Relaxed surfaces of MnAsNi6 (P4/mmm)

Miller indices refer to the conventional cell with roughly a = 3.6 Å, c = 7.1 Å. A slab's termination, or an adsorbate's site, needn't be the most stable one. Unless it was free, the lattice is the bulk crystal's, which may come from another functional.

A (112) slab (6 As, 6 Mn and 36 Ni atoms, net moment 43 μB), relaxed in r2SCAN:
48
Lattice="5.025 0 0 0 8.7128 0 0 0 24.544" pbc="T T F"
Mn 0 5.832 7.042
As 2.513 1.501 7.055
Ni 0 1.487 7.166
Ni 1.251 3.63 7.182
Ni 3.774 3.63 7.182
Ni 2.513 5.846 7.204
Ni 1.258 8.045 7.244
Ni 3.767 8.045 7.244
As 0 0.027 9.212
Ni 1.265 2.163 9.185
Ni 3.76 2.163 9.185
Ni 0 4.381 9.16
Mn 2.513 4.358 9.191
Ni 1.243 6.542 9.18
Ni 3.782 6.542 9.18
Ni 2.513 0.013 9.254
Mn 0 2.922 11.22
Ni 2.513 2.912 11.238
Ni 1.256 5.102 11.236
Ni 3.769 5.102 11.236
Ni 0 7.28 11.237
As 2.513 7.279 11.239
Ni 1.252 0.748 11.272
Ni 3.773 0.748 11.272
Ni 0 1.472 13.306
Mn 2.513 1.462 13.324
Ni 1.26 3.636 13.272
Ni 3.765 3.636 13.272
As 0 5.818 13.305
Ni 2.513 5.817 13.307
Ni 1.257 7.995 13.308
Ni 3.768 7.995 13.308
Ni 0 4.371 15.29
As 2.513 4.357 15.332
Mn 0 0.026 15.353
Ni 2.513 0.003 15.384
Ni 1.248 2.221 15.359
Ni 3.777 2.221 15.359
Ni 1.27 6.555 15.364
Ni 3.755 6.555 15.364
Ni 1.254 5.052 17.3
Ni 3.771 5.052 17.3
Ni 0 7.251 17.34
Ni 1.261 0.754 17.362
Ni 3.764 0.754 17.362
Ni 2.513 2.897 17.378
As 0 2.884 17.489
Mn 2.513 7.265 17.502

A (001) slab (4 As, 4 Mn and 24 Ni atoms, net moment 28.6 μB), relaxed in r2SCAN:
32
Lattice="5.025 0 0 0 5.025 0 0 0 28.5155" pbc="T T F"
As 0 0 7.403
Ni 2.513 0 7.373
Ni 1.267 1.295 8.934
Ni 3.758 1.295 8.934
Ni 1.267 3.73 8.934
Ni 3.758 3.73 8.934
Mn 0 0 10.679
Ni 2.513 0 10.701
Ni 0 2.513 10.708
Mn 2.513 2.513 10.712
Ni 1.258 1.253 12.481
Ni 3.767 1.253 12.481
Ni 1.258 3.772 12.481
Ni 3.767 3.772 12.481
Ni 0 2.513 14.246
As 0 0 14.258
Ni 2.513 0 14.27
As 2.513 2.513 14.258
Ni 1.255 1.26 16.034
Ni 3.77 1.26 16.034
Ni 1.255 3.765 16.034
Ni 3.77 3.765 16.034
Mn 0 0 17.803
Ni 2.513 0 17.808
Ni 0 2.513 17.814
Mn 2.513 2.513 17.837
Ni 1.246 1.217 19.582
Ni 3.779 1.217 19.582
Ni 1.246 3.808 19.582
Ni 3.779 3.808 19.582
Ni 0 2.513 21.143
As 2.513 2.513 21.113

A (100) slab (3 As, 3 Mn and 18 Ni atoms, net moment 20.8 μB), relaxed in r2SCAN with the first 8 atoms held:
24
Lattice="3.5532 0 0 0 7.1178 0 0 0 23.1631" pbc="T T F"
Mn 0 0 10.693
Ni 1.777 1.781 10.693
As 0 3.559 10.693
Ni 1.777 5.337 10.693
Ni 1.777 0 12.47
Ni 0 1.781 12.47
Ni 1.777 3.559 12.47
Ni 0 5.337 12.47
Mn 0 0 7.066
As 0 3.559 7.115
Ni 1.777 1.96 7.213
Ni 1.777 5.158 7.213
Ni 1.777 0 8.845
Ni 0 1.771 8.894
Ni 0 5.347 8.894
Ni 1.777 3.559 9.026
Mn 0 0 14.233
Ni 1.777 1.753 14.221
Ni 1.777 5.365 14.221
As 0 3.559 14.336
Ni 1.777 0 15.95
Ni 0 1.758 15.93
Ni 1.777 3.559 15.901
Ni 0 5.36 15.93

A (101) slab (8 As, 8 Mn and 48 Ni atoms, net moment 56.9 μB), relaxed in r2SCAN with the first 20 atoms held:
64
Lattice="7.1065 0 0 3.5532 7.9554 0 0 0 26.9975" pbc="T T F"
Ni 1.777 1.581 11.91
Ni 5.33 1.581 11.91
Ni 3.553 5.561 11.909
Ni 7.106 5.561 11.909
Ni 1.777 3.968 12.704
Ni 5.33 3.968 12.704
As 3.553 7.945 12.704
As 7.106 7.945 12.704
Ni 3.553 2.374 13.499
Ni 7.106 2.374 13.499
Ni 5.33 6.354 13.498
Ni 8.883 6.354 13.498
Ni 1.777 0.783 14.294
Ni 5.33 0.783 14.294
Mn 3.553 4.761 14.294
Mn 7.106 4.761 14.294
Ni 1.777 3.168 15.089
Ni 5.33 3.168 15.089
Ni 3.553 7.148 15.088
Ni 7.106 7.148 15.088
Ni 1.806 3.408 7.365
Ni 5.301 3.408 7.365
As 3.553 7.078 7.585
Mn 3.553 1.636 7.944
Mn 7.106 1.681 7.95
Ni 5.21 5.608 8.192
Ni 9.003 5.608 8.192
Ni 1.751 0.025 8.823
Ni 5.355 0.025 8.823
Ni 3.553 3.995 8.833
Ni 7.106 4.073 8.794
As 7.106 6.447 9.359
Ni 1.777 2.396 9.543
Ni 5.33 2.396 9.543
Ni 3.553 0.792 10.346
Ni 7.106 0.782 10.347
Ni 5.307 4.785 10.398
Ni 8.906 4.785 10.398
Mn 3.553 3.189 11.148
Mn 7.106 3.179 11.129
Ni 5.313 7.124 11.112
Ni 8.9 7.124 11.112
As 3.553 1.596 15.921
As 7.106 1.597 15.927
Ni 5.33 5.556 15.871
Ni 8.883 5.556 15.871
Ni 1.777 0.036 16.666
Ni 5.33 0.036 16.666
Ni 3.553 3.948 16.678
Ni 7.106 3.946 16.678
Mn 3.553 6.371 17.443
Mn 7.106 6.369 17.442
Ni 1.777 2.378 17.613
Ni 5.329 2.378 17.613
Ni 3.553 0.777 18.271
Ni 7.106 0.778 18.272
Ni 5.33 4.76 18.261
Ni 8.883 4.76 18.261
As 3.553 3.208 19.006
As 7.106 3.202 19.005
Ni 5.331 7.103 18.972
Ni 8.882 7.103 18.972
Ni 3.553 5.496 19.704
Ni 7.106 5.493 19.702

A (113) slab (6 As, 6 Mn and 36 Ni atoms, net moment 42.9 μB), relaxed in r2SCAN with the first 20 atoms held:
48
Lattice="5.025 0 0 2.5125 10.3671 0 0 0 24.1997" pbc="T T F"
Ni 3.769 7.023 10.16
Ni 6.281 7.023 10.16
As 2.513 9.157 10.59
Ni 5.025 9.157 10.59
Ni 1.256 0.924 11.02
Ni 3.769 0.924 11.02
Mn 2.513 3.06 11.453
Ni 5.025 3.06 11.453
Ni 3.769 5.196 11.885
Ni 6.281 5.196 11.885
Ni 2.513 7.33 12.315
As 5.025 7.33 12.315
Ni 3.769 9.465 12.745
Ni 6.281 9.465 12.745
Ni 2.513 1.233 13.178
Mn 5.025 1.233 13.178
Ni 1.256 3.369 13.61
Ni 3.769 3.369 13.61
As 2.513 5.504 14.04
Ni 5.025 5.504 14.04
As 5.025 2.702 7.206
Ni 2.513 2.501 7.301
Ni 1.278 4.641 7.64
Ni 3.747 4.641 7.64
Mn 2.513 6.787 7.923
Ni 5.025 6.756 8.086
Ni 3.742 8.888 8.526
Ni 6.308 8.888 8.526
As 2.513 0.55 8.735
Ni 5.025 0.712 8.667
Ni 1.258 2.74 9.335
Ni 3.767 2.74 9.335
Ni 2.513 4.921 9.729
Mn 5.025 4.873 9.74
Ni 3.76 7.642 14.468
Ni 6.29 7.642 14.468
Ni 2.513 9.767 14.891
Mn 5.025 9.814 14.886
Ni 1.259 1.576 15.352
Ni 3.767 1.576 15.352
Ni 2.513 3.663 15.736
As 5.025 3.627 15.84
Ni 3.772 5.781 16.109
Ni 6.278 5.781 16.109
Ni 5.025 7.922 16.536
Mn 2.513 7.876 16.699
Ni 3.743 10.018 16.928
Ni 6.307 10.018 16.928

A (213) slab (8 As, 8 Mn and 48 Ni atoms, net moment 57.9 μB), relaxed in r2SCAN with the first 26 atoms held:
64
Lattice="7.9453 0 0 -1.5891 8.5667 0 0 0 24.8436" pbc="T T F"
Ni 1.589 2.5 10.442
Ni 0.795 6.785 10.441
As 3.178 0.58 10.771
Ni 2.384 4.863 10.771
Ni 3.973 2.942 11.102
Ni 3.178 7.227 11.101
Ni 5.562 1.022 11.432
Mn 4.767 5.306 11.432
Ni 6.356 3.384 11.762
Ni 5.562 7.669 11.761
As 0 1.464 12.092
Ni -0.795 5.748 12.092
Ni 0.795 3.826 12.422
Ni 0 8.111 12.421
Ni 2.384 1.907 12.752
Mn 1.589 6.19 12.752
Ni 3.178 4.268 13.083
Ni 2.384 8.554 13.081
As 4.767 2.349 13.412
Ni 3.973 6.632 13.412
Ni 6.356 0.429 13.741
Ni 5.562 4.71 13.743
Ni 7.151 2.791 14.072
Mn 6.356 7.074 14.072
Ni 0.795 0.871 14.402
Ni 0 5.153 14.403
Ni 4.901 4.744 7.292
Mn 6.344 2.636 7.483
Ni 5.707 6.941 7.662
Ni -0.763 4.988 7.868
Ni 0.07 0.71 7.955
As 0.069 7.327 8.054
Ni 0.773 3.074 8.204
Ni 2.372 1.163 8.526
Ni 1.582 5.456 8.497
Mn 3.173 3.552 8.718
Ni 2.32 7.811 8.781
Ni 4.712 1.608 9.141
Ni 3.944 5.936 9.125
As 4.593 8.307 9.193
Ni 5.549 3.96 9.455
Ni 7.121 2.027 9.786
Ni 6.372 6.345 9.848
Ni 0.803 0.105 10.144
Mn -0.002 4.414 10.129
As 1.607 3.243 14.726
Ni 0.781 7.537 14.74
Ni 3.178 1.334 15.048
Ni 2.39 5.565 15.041
Mn 3.191 7.956 15.354
Ni 4.072 3.708 15.516
Ni 5.591 1.774 15.709
Ni 4.787 6.016 15.738
As 6.408 4.144 16.101
Ni 5.544 8.415 16.051
Ni 0.006 2.22 16.314
Ni -0.799 6.496 16.346
Ni 0.778 4.581 16.678
Mn 1.531 0.287 16.796
Ni 2.368 2.669 16.931
Ni 1.559 6.941 16.954
Ni 3.944 0.728 17.216
As 3.032 5.035 17.331
Ni 3.904 7.276 17.544

A (212) slab (8 As, 8 Mn and 48 Ni atoms, net moment 58 μB), relaxed in r2SCAN with the first 24 atoms held:
64
Lattice="7.9554 0 0 -1.587 7.7851 0 0 0 25.1633" pbc="T T F"
Ni 6.374 1.299 10.768
As 0.01 3.246 10.768
Ni 1.601 5.192 10.767
Mn 3.194 7.138 10.768
Ni 3.988 1.624 11.493
Ni 5.581 3.57 11.494
Ni -0.783 5.516 11.493
Ni 0.808 7.462 11.493
As 0.01 0.002 12.219
Ni 1.601 1.948 12.218
Mn 3.194 3.895 12.219
Ni 4.787 5.841 12.219
Ni 5.581 0.327 12.945
Ni 7.172 2.273 12.944
Ni 0.808 4.219 12.944
Ni 2.401 6.165 12.944
Mn 3.194 0.651 13.67
Ni 4.787 2.598 13.67
As 6.378 4.544 13.67
Ni 0.014 6.49 13.669
Ni 0.808 0.976 14.395
Ni 2.401 2.922 14.395
Ni 3.994 4.868 14.396
Ni 5.585 6.815 14.395
Ni 3.905 1.634 7.312
Ni 5.573 3.621 7.298
Ni -0.869 5.59 7.333
Ni 0.679 7.604 7.358
As 1.52 2.036 7.797
Mn 4.693 5.892 7.783
Ni 7.875 0.06 7.909
Ni 3.169 3.898 7.926
Ni 0.806 4.201 8.547
Ni 5.558 0.363 8.586
Ni 7.175 2.294 8.597
Ni 2.378 6.184 8.578
Ni 6.356 4.557 9.35
As 0.077 6.445 9.321
Ni 3.204 0.678 9.373
Mn 4.778 2.612 9.361
Ni 0.819 0.976 10.008
Ni 2.367 2.92 10.048
Ni 3.977 4.888 10.028
Ni 5.575 6.822 10.011
As 6.377 1.293 15.089
Ni 0.038 3.237 15.112
Mn 1.615 5.181 15.133
Ni 3.198 7.138 15.102
Ni 5.582 3.547 15.748
Ni 3.984 1.642 15.829
Ni -0.81 5.54 15.842
Ni 0.783 7.47 15.857
Ni 7.932 0.025 16.54
Mn 1.609 1.962 16.653
Ni 3.268 3.92 16.665
As 4.721 5.916 16.724
Ni 5.612 0.324 17.243
Ni 7.143 2.268 17.205
Ni 0.737 4.252 17.264
Ni 2.352 6.179 17.264
Ni 6.231 4.474 17.811
Ni 3.336 0.624 17.902
As 4.842 2.498 17.968
Mn -0.047 6.541 18.013

A (213) slab (8 As, 8 Mn and 48 Ni atoms, net moment 58.1 μB), relaxed in r2SCAN with the first 24 atoms held:
64
Lattice="7.9453 0 0 -1.5891 8.5667 0 0 0 24.5128" pbc="T T F"
Mn 3.178 3.537 10.441
Ni 2.384 7.82 10.441
Ni 4.767 1.616 10.771
Ni 3.973 5.901 10.77
Ni 5.562 3.979 11.101
As 4.767 8.263 11.101
Ni 7.151 2.058 11.432
Ni 6.356 6.343 11.43
Ni 0.795 0.138 11.761
Mn 0 4.421 11.761
Ni 1.589 2.5 12.092
Ni 0.795 6.785 12.09
As 3.178 0.58 12.421
Ni 2.384 4.863 12.421
Ni 3.973 2.942 12.752
Ni 3.178 7.227 12.751
Ni 5.562 1.022 13.081
Mn 4.767 5.306 13.081
Ni 6.356 3.384 13.412
Ni 5.562 7.669 13.411
As 0 1.464 13.741
Ni -0.795 5.748 13.741
Ni 0.795 3.826 14.072
Ni 0 8.111 14.071
As 6.529 5.635 7.245
Ni 7.201 1.233 7.308
Ni -0.008 3.686 7.549
Ni -0.761 7.931 7.618
Mn 1.616 1.765 7.731
Ni 0.829 6.044 7.852
Ni 2.35 4.122 8.178
Ni 1.587 8.4 8.195
As 3.137 6.472 8.414
Ni 3.945 2.182 8.5
Ni 4.759 4.587 8.719
Ni 5.529 0.282 8.803
Ni 5.457 6.91 9.029
Mn 6.318 2.663 9.1
Ni -0.008 0.714 9.483
Ni -0.81 5.027 9.479
Ni 0.789 3.079 9.777
As -0.016 7.358 9.805
Ni 2.375 1.173 10.098
Ni 1.591 5.467 10.132
Ni 2.384 1.94 14.421
Mn 1.583 6.194 14.389
Ni 3.987 0.004 14.737
Ni 3.156 4.279 14.67
As 4.808 2.408 15.025
Ni 3.977 6.64 15.067
Ni 6.373 0.426 15.397
Ni 5.596 4.679 15.403
Ni 7.191 2.789 15.727
Mn 6.35 7.07 15.806
Ni 0.808 0.893 16.005
Ni -0.008 5.141 16.018
Ni 0.811 7.51 16.314
As 1.496 3.255 16.47
Ni 3.145 1.261 16.645
Ni 2.346 5.559 16.644
Ni 3.831 3.578 16.876
Mn 3.185 7.927 17.077
Ni 5.485 1.78 17.17
Ni 4.635 5.795 17.228

A (111) slab (5 As, 5 Mn and 30 Ni atoms, net moment 36.1 μB), relaxed in r2SCAN with the first 16 atoms held:
40
Lattice="5.025 0 0 2.5125 7.5482 0 0 0 25.5342" pbc="T T F"
As 2.513 2.52 10.694
Ni 5.025 2.52 10.694
Ni 1.256 0.425 11.287
Ni 3.769 0.425 11.287
Mn 2.513 5.876 11.878
Ni 5.025 5.876 11.878
Ni 3.769 3.778 12.47
Ni 6.281 3.778 12.47
Ni 2.513 1.683 13.063
As 5.025 1.683 13.063
Ni 3.769 7.136 13.656
Ni 6.281 7.136 13.656
Ni 2.513 5.039 14.248
Mn 5.025 5.039 14.248
Ni 1.256 2.942 14.84
Ni 3.769 2.942 14.84
Mn 2.513 7.527 7.141
Ni 5.025 7.493 7.304
Ni 3.753 5.451 7.801
Ni 6.297 5.451 7.801
As 5.025 3.411 8.243
Ni 2.513 3.366 8.318
Ni 1.239 1.312 8.884
Ni 3.786 1.312 8.884
Ni 2.513 6.732 9.505
Mn 5.025 6.727 9.545
Ni 3.77 4.595 10.108
Ni 6.28 4.595 10.108
As 2.513 0.847 15.427
Ni 5.025 0.833 15.441
Ni 3.755 6.3 15.998
Ni 6.295 6.3 15.998
Mn 2.513 4.167 16.643
Ni 5.025 4.174 16.652
Ni 1.252 2.079 17.168
Ni 3.773 2.079 17.168
Ni 2.513 0.034 17.731
As 5.025 0.071 17.891
Ni 3.78 5.563 18.234
Ni 6.27 5.563 18.234

A (102) slab (5 As, 5 Mn and 30 Ni atoms, net moment 35.9 μB), relaxed in r2SCAN with the first 16 atoms held:
40
Lattice="3.5532 0 0 0 10.058 0 0 0 25.5969" pbc="T T F"
Ni 0 0.011 10.912
Mn 0 2.526 10.913
Ni 0 5.042 10.913
As 0 7.556 10.913
Ni 1.777 1.271 12.17
Ni 1.777 3.787 12.171
Ni 1.777 6.3 12.17
Ni 1.777 8.814 12.169
Mn 0 0.016 13.427
Ni 0 2.531 13.428
As 0 5.045 13.427
Ni 0 7.559 13.426
Ni 1.777 1.276 14.685
Ni 1.777 3.79 14.684
Ni 1.777 6.303 14.684
Ni 1.777 8.819 14.684
Ni 1.777 1.326 7.277
Ni 1.777 3.773 7.252
Ni 1.777 6.342 7.274
Ni 1.777 8.812 7.343
As 0 0.061 8.144
Ni 0 2.56 8.398
Mn 0 5.034 8.368
Ni 0 7.534 8.431
Ni 1.777 1.254 9.675
Ni 1.777 3.793 9.677
Ni 1.777 6.282 9.685
Ni 1.777 8.812 9.705
Ni 0 0.025 15.931
As 0 2.534 15.922
Mn 0 7.552 15.934
Ni 0 5.044 15.96
Ni 1.777 3.776 17.234
Ni 1.777 6.302 17.24
Ni 1.777 8.814 17.218
Ni 1.777 1.22 17.258
Ni 0 2.457 18.298
Ni 0 7.612 18.372
As 0 10.045 18.35
Mn 0 5.035 18.494

A (301) slab (9 As, 9 Mn and 54 Ni atoms, net moment 64 μB), relaxed in r2SCAN with the first 26 atoms held:
72
Lattice="3.5532 0 0 0 21.6469 0 0 0 24.7955" pbc="T T F"
Ni 1.777 4.682 10.645
Ni 0 15.507 10.645
Mn 0 6.438 10.937
Ni 1.777 17.261 10.937
Ni 1.777 8.194 11.23
Ni 0 19.016 11.229
As 0 9.949 11.521
Ni 1.777 20.772 11.521
Ni 0 0.882 11.814
Ni 1.777 11.703 11.813
Ni 1.777 2.636 12.106
Mn 0 13.459 12.106
Ni 0 4.39 12.398
Ni 1.777 15.216 12.398
Ni 1.777 6.146 12.69
As 0 16.97 12.69
Ni 0 7.903 12.982
Ni 1.777 18.724 12.982
Ni 1.777 9.657 13.274
Mn 0 20.48 13.274
Ni 1.777 0.59 13.566
Ni 0 11.411 13.566
As 0 2.344 13.858
Ni 1.777 13.168 13.858
Ni 1.777 4.098 14.15
Ni 0 14.924 14.15
Ni 1.777 5.204 7.351
Mn 0 7.09 7.398
Ni 1.777 17.993 7.624
Ni 1.777 8.97 7.833
Ni 0 19.666 7.863
As 0 10.537 7.967
Ni 1.777 21.372 8.086
Ni 1.777 12.07 8.342
Ni 0 1.433 8.381
Mn 0 14.009 8.518
Ni 1.777 3.178 8.618
Ni 0 4.975 8.858
As 0 17.347 8.945
Ni 1.777 15.785 8.958
Ni 1.777 6.783 9.159
Ni 0 8.51 9.475
Ni 1.777 19.348 9.531
Mn 0 21.081 9.809
Ni 1.777 10.229 9.89
Ni 0 11.993 10.042
Ni 1.777 1.176 10.081
As 0 2.963 10.261
Ni 1.777 13.728 10.3
Mn 0 5.834 14.436
Ni 1.777 16.646 14.406
Ni 1.777 7.573 14.706
Ni 0 18.428 14.731
As 0 9.344 15.108
Ni 1.777 20.174 15.063
Ni 0 0.289 15.302
Ni 1.777 11.143 15.279
Ni 1.777 2.127 15.628
Mn 0 12.893 15.578
Ni 0 3.803 15.905
Ni 1.777 14.687 15.914
Ni 1.777 5.578 16.135
As 0 16.386 16.321
Ni 0 7.307 16.394
Ni 1.777 18.018 16.364
Ni 1.777 9.093 16.652
Mn 0 19.865 16.823
Ni 1.777 0.126 16.979
Ni 0 10.88 16.966
As 0 1.736 17.229
Ni 1.777 12.58 17.259
Ni 0 14.315 17.501

A (211) slab (7 As, 7 Mn and 42 Ni atoms, net moment 50.2 μB), relaxed in r2SCAN with the first 20 atoms held:
56
Lattice="7.9554 0 0 3.1741 7.2837 0 0 0 24.7486" pbc="T T F"
Ni 6.362 3.294 10.629
Ni 3.974 6.935 10.63
Ni 3.978 2.6 11.017
Mn 9.542 6.242 11.017
Ni 1.593 1.906 11.405
Ni 7.156 5.549 11.405
Ni 7.162 1.212 11.793
As 4.771 4.854 11.793
Ni 4.775 0.519 12.18
Ni 2.387 4.16 12.181
Mn 7.955 3.467 12.568
Ni 5.565 7.109 12.568
Ni 5.569 2.773 12.956
Ni 3.18 6.414 12.956
As 3.184 2.079 13.343
Ni 8.749 5.721 13.343
Ni 0.8 1.385 13.731
Ni 6.362 5.028 13.731
Mn 6.368 0.692 14.119
Ni 3.978 4.333 14.119
Ni 8.679 2.196 7.302
As 6.347 5.996 7.294
Ni 6.348 1.522 7.689
Ni 4.137 5.192 7.71
Mn 9.537 4.506 7.846
Ni 3.981 0.847 7.969
Ni 7.058 3.858 8.243
Ni 1.605 0.199 8.328
As 4.716 3.063 8.553
Ni 10.39 6.751 8.685
Ni 8.01 6.069 9.02
Ni 2.385 2.443 9.052
Mn 7.946 1.75 9.512
Ni 5.625 5.425 9.56
Ni 3.174 4.668 9.844
Ni 5.572 1.016 9.878
As 3.182 0.371 10.25
Ni 8.742 3.999 10.208
Ni 1.621 3.642 14.491
Ni 7.17 7.256 14.486
Ni 7.166 2.943 14.907
As 4.75 6.631 14.908
Ni 10.309 5.892 15.222
Ni 4.776 2.245 15.272
Ni 2.383 1.539 15.634
Mn 7.915 5.152 15.707
Ni 5.524 4.471 16.046
Ni 7.961 0.87 16.065
Ni 5.579 0.135 16.433
Ni 8.875 3.097 16.721
Ni 6.329 6.727 16.723
As 3.288 3.706 16.76
Ni 3.942 5.993 17.023
Mn 6.423 2.417 17.21
Ni 3.978 1.592 17.416
Ni 9.618 5.386 17.413
